Relaxed structures: I-42d SiO2(100) on I4/mmm Li2CN2(101)

2 cells of SiO2(100) on 4 of Li2CN2(101), with [001] along [010]; the film is strained by −0.4% and −3.2% in the plane and −0.8% along its normal. The learned potential PET-MAD placed the film on the substrate, for up to three pairs of terminations. DFT then relaxed up to 6 Å on each side of the interface, with the rest of the substrate held and the rest of the film rigid, and the same atoms of each slab alone.

The interface (24 C, 48 Li, 48 N, 64 O and 32 Si atoms), relaxed in r2SCAN+rVV10:
216
Lattice="-7.2704 0 0 0 -9.4536 0 0 0 53.76" pbc="T T F"
Li -5.453 -5.177 7.419
Li -1.818 -5.177 7.419
Li -3.635 -0.45 7.419
Li 0 -0.45 7.419
N -7.268 -5.929 7.71
N -3.633 -5.929 7.71
N -5.45 -1.202 7.71
N -1.815 -1.202 7.71
C -7.269 -7.073 8.137
C -3.634 -7.073 8.137
C -5.452 -2.346 8.137
C -1.817 -2.346 8.137
N -3.635 -8.225 8.571
N 0 -8.225 8.571
N -5.453 -3.498 8.571
N -1.818 -3.498 8.571
Li -5.452 -9.054 8.972
Li -1.817 -9.054 8.972
Li -7.269 -4.327 8.972
Li -3.634 -4.327 8.972
Li -3.638 -8.313 10.633
Li -0.003 -8.313 10.633
Li -5.455 -3.586 10.633
Li -1.82 -3.586 10.633
N -5.454 -9.184 11.024
N -1.819 -9.184 11.024
N -3.637 -4.457 11.024
N -0.002 -4.457 11.024
C -3.636 -5.591 11.485
C -0.001 -5.591 11.485
C -5.454 -0.865 11.485
C -1.819 -0.865 11.485
N -3.635 -6.727 11.946
N 0 -6.727 11.946
N -5.453 -2 11.946
N -1.818 -2 11.946
Li -5.453 -7.605 12.312
Li -1.818 -7.605 12.312
Li -3.635 -2.879 12.312
Li 0 -2.879 12.312
Li -3.635 -6.906 13.989
Li 0 -6.906 13.989
Li -5.453 -2.18 13.989
Li -1.818 -2.18 13.989
N -5.453 -7.785 14.355
N -1.818 -7.785 14.355
N -3.635 -3.058 14.355
N 0 -3.058 14.355
C -5.453 -8.92 14.828
C -1.818 -8.92 14.828
C -3.635 -4.194 14.828
C 0 -4.194 14.828
N -3.635 -5.329 15.301
N 0 -5.329 15.301
N -5.453 -0.603 15.301
N -1.818 -0.603 15.301
Li -5.453 -6.207 15.667
Li -1.818 -6.207 15.667
Li -3.635 -1.481 15.667
Li 0 -1.481 15.667
Li -3.635 -5.509 17.345
Li 0 -5.509 17.345
Li -5.453 -0.782 17.345
Li -1.818 -0.782 17.345
N -5.453 -6.387 17.711
N -1.818 -6.387 17.711
N -3.635 -1.66 17.711
N 0 -1.66 17.711
C -5.453 -7.522 18.184
C -1.818 -7.522 18.184
C -3.635 -2.796 18.184
C 0 -2.796 18.184
N -5.453 -8.658 18.657
N -1.818 -8.658 18.657
N -3.635 -3.931 18.657
N 0 -3.931 18.657
Li -5.453 -4.81 19.023
Li -1.818 -4.81 19.023
Li -3.635 -0.083 19.023
Li 0 -0.083 19.023
Li -5.453 -8.838 20.701
Li -1.818 -8.838 20.701
Li -3.635 -4.111 20.701
Li 0 -4.111 20.701
N -7.266 -0.25 21.037
N -5.456 -5.004 21.075
N -1.815 -4.966 21.089
N -3.635 -0.231 21.091
C -5.485 -6.138 21.543
C -1.767 -6.11 21.543
C -7.216 -1.392 21.478
C -3.689 -1.378 21.526
N -7.177 -2.528 21.938
N -5.505 -7.269 22.021
N -1.726 -7.251 21.99
N -3.734 -2.526 21.964
Li -1.813 -3.291 22.3
Li -0.009 -8.211 22.427
Li -3.584 -8.011 22.391
Li -5.47 -3.48 22.446
Li -0.018 -2.38 23.919
Li -5.497 -7.411 24.018
Li -3.583 -2.439 23.967
Li -1.635 -7.276 24.171
N -1.737 -3.061 24.308
N -3.659 -7.939 24.42
N -7.163 -8.431 24.513
C -1.781 -4.279 24.552
C -3.607 -9.125 24.761
N -1.841 -5.457 24.802
N -5.703 -3.314 24.764
N -3.56 -0.847 25.063
C -6.806 -8.921 25.56
Li -3.296 -6.437 25.652
C -6.098 -3.867 25.776
Li -5.16 -1.618 25.819
Li -2.233 -2.072 25.989
N -6.438 -0.068 26.575
N -6.552 -4.375 26.81
Li -1.694 -5.062 26.978
O -2.416 -6.893 27.175
O -2.797 -3.379 27.165
O -4.904 -6.295 27.588
O -4.846 -1.73 27.662
Si -5.497 -0.272 27.997
Si -3.624 -7.198 28.13
O -4.277 -8.7 28.158
Si -5.727 -5.042 28.177
Si -3.776 -2.829 28.277
O -4.747 -3.983 28.901
O -6.768 -5.546 29.307
O -6.418 -0.401 29.307
O -3.054 -2.027 29.493
O -3.268 -6.787 29.662
O -1.176 -8.407 30.019
O -1.172 -3.755 30.02
Si -0.147 -0.08 30.538
Si -0.267 -4.949 30.608
Si -2.03 -2.531 30.627
Si -2.139 -7.299 30.687
O -0.993 -1.367 31.02
O -1.216 -6.09 31.229
O -6.583 -9.035 31.83
O -6.59 -4.393 31.796
O -2.911 -7.939 31.946
O -2.865 -3.066 31.902
O -4.769 -6.086 32.46
O -4.8 -1.377 32.458
Si -3.866 -7.274 33.056
Si -5.708 -4.911 33.056
Si -3.866 -2.547 33.056
Si -5.708 -0.184 33.056
O -4.789 -8.454 33.646
O -4.789 -3.728 33.646
O -2.972 -6.699 34.269
O -6.604 -5.487 34.267
O -2.972 -1.972 34.269
O -6.604 -0.76 34.267
O -1.151 -8.455 34.888
O -1.151 -3.728 34.888
Si -2.072 -7.274 35.479
Si -0.231 -4.911 35.478
Si -2.072 -2.548 35.479
Si -0.231 -0.184 35.478
O -1.154 -6.091 36.068
O -1.154 -1.364 36.068
O -6.607 -9.062 36.691
O -2.969 -7.85 36.69
O -6.607 -4.335 36.691
O -2.969 -3.123 36.69
O -4.786 -6.091 37.311
O -4.786 -1.365 37.311
Si -3.866 -7.274 37.901
Si -5.708 -4.911 37.901
Si -3.866 -2.547 37.901
Si -5.708 -0.184 37.901
O -4.789 -8.454 38.491
O -4.789 -3.728 38.491
O -2.972 -6.699 39.114
O -6.604 -5.487 39.112
O -2.972 -1.972 39.114
O -6.604 -0.76 39.112
O -1.151 -8.455 39.733
O -1.151 -3.728 39.733
Si -2.072 -7.274 40.324
Si -0.231 -4.911 40.323
Si -2.072 -2.548 40.324
Si -0.231 -0.184 40.323
O -1.154 -6.091 40.913
O -1.154 -1.364 40.913
O -6.601 -9.063 41.539
O -2.977 -7.855 41.531
O -6.601 -4.337 41.539
O -2.977 -3.129 41.531
O -4.959 -6.245 42.196
O -4.959 -1.519 42.196
Si -3.934 -7.36 42.725
Si -3.934 -2.633 42.725
Si -5.783 -4.985 42.777
Si -5.783 -0.258 42.777
O -4.73 -8.611 43.338
O -4.73 -3.885 43.338
O -3.006 -6.624 43.874
O -3.006 -1.898 43.874
O -6.788 -5.477 43.952
O -6.788 -0.75 43.952
O -1.069 -8.266 44.512
O -1.069 -3.539 44.512
Si -1.669 -6.843 44.683
Si -1.669 -2.116 44.683
Si -0.045 -9.371 45.32
Si -0.045 -4.644 45.32
O -1.248 -5.771 45.739
O -1.248 -1.045 45.739
O -6.37 -8.769 46.334
O -6.37 -4.043 46.334

The strained slab of I-42d SiO2(100) alone (64 O and 32 Si atoms), relaxed in r2SCAN+rVV10:
96
Lattice="-7.2704 0 0 0 -9.4536 0 0 0 33.6" pbc="T T F"
O -2.683 -3.525 7.238
O -2.254 -7.807 7.426
O -4.773 -6.395 7.728
Si -3.652 -7.581 7.947
O -4.984 -2.139 8.024
O -4.617 -8.894 8.308
Si -3.568 -3.05 8.37
Si -5.354 -0.762 8.627
Si -4.82 -5.67 9.167
O -4.238 -4.221 9.384
O -2.981 -2.027 9.581
O -6.592 -0.644 9.583
O -3.562 -6.854 9.713
O -6.309 -5.713 9.818
O -1.249 -8.399 10.162
O -0.953 -3.634 10.153
Si -2.243 -7.247 10.693
Si -0.165 -4.927 10.707
Si -2.012 -2.55 10.756
Si -0.292 -0.087 10.78
O -1.352 -5.973 11.066
O -1.159 -1.304 11.353
O -6.602 -9.02 11.979
O -2.929 -7.859 12.018
O -6.675 -4.391 12.032
O -2.891 -3.115 12.012
O -4.761 -6.082 12.582
O -4.784 -1.366 12.584
Si -3.855 -7.272 13.189
Si -5.697 -4.909 13.189
Si -3.855 -2.545 13.189
Si -5.697 -0.182 13.189
O -4.778 -8.452 13.779
O -4.778 -3.725 13.779
O -2.961 -6.697 14.402
O -6.593 -5.485 14.4
O -2.961 -1.97 14.402
O -6.593 -0.758 14.4
O -1.14 -8.453 15.021
O -1.14 -3.726 15.021
Si -2.061 -7.272 15.612
Si -0.22 -4.909 15.611
Si -2.061 -2.546 15.612
Si -0.22 -0.182 15.611
O -1.143 -6.089 16.201
O -1.143 -1.362 16.201
O -6.596 -9.06 16.824
O -2.958 -7.848 16.823
O -6.596 -4.333 16.824
O -2.958 -3.121 16.823
O -4.775 -6.089 17.444
O -4.775 -1.363 17.444
Si -3.855 -7.272 18.034
Si -5.697 -4.909 18.034
Si -3.855 -2.545 18.034
Si -5.697 -0.182 18.034
O -4.778 -8.452 18.623
O -4.778 -3.725 18.623
O -2.961 -6.697 19.247
O -6.593 -5.485 19.245
O -2.961 -1.97 19.247
O -6.593 -0.758 19.245
O -1.14 -8.453 19.866
O -1.14 -3.726 19.866
Si -2.061 -7.272 20.457
Si -0.22 -4.909 20.456
Si -2.061 -2.546 20.457
Si -0.22 -0.182 20.456
O -1.143 -6.089 21.046
O -1.143 -1.362 21.046
O -6.59 -9.061 21.672
O -2.966 -7.853 21.664
O -6.59 -4.335 21.672
O -2.966 -3.127 21.664
O -4.948 -6.243 22.329
O -4.948 -1.517 22.329
Si -3.923 -7.358 22.858
Si -5.772 -4.983 22.91
Si -3.923 -2.631 22.858
Si -5.772 -0.256 22.91
O -4.719 -8.609 23.471
O -4.719 -3.882 23.471
O -2.995 -6.622 24.007
O -2.995 -1.896 24.007
O -6.777 -5.475 24.085
O -6.777 -0.748 24.085
O -1.058 -8.264 24.645
O -1.058 -3.537 24.645
Si -1.658 -6.841 24.816
Si -1.658 -2.114 24.816
Si -0.034 -9.369 25.453
Si -0.034 -4.642 25.453
O -1.237 -5.769 25.872
O -1.237 -1.043 25.872
O -6.359 -8.767 26.467
O -6.359 -4.04 26.467
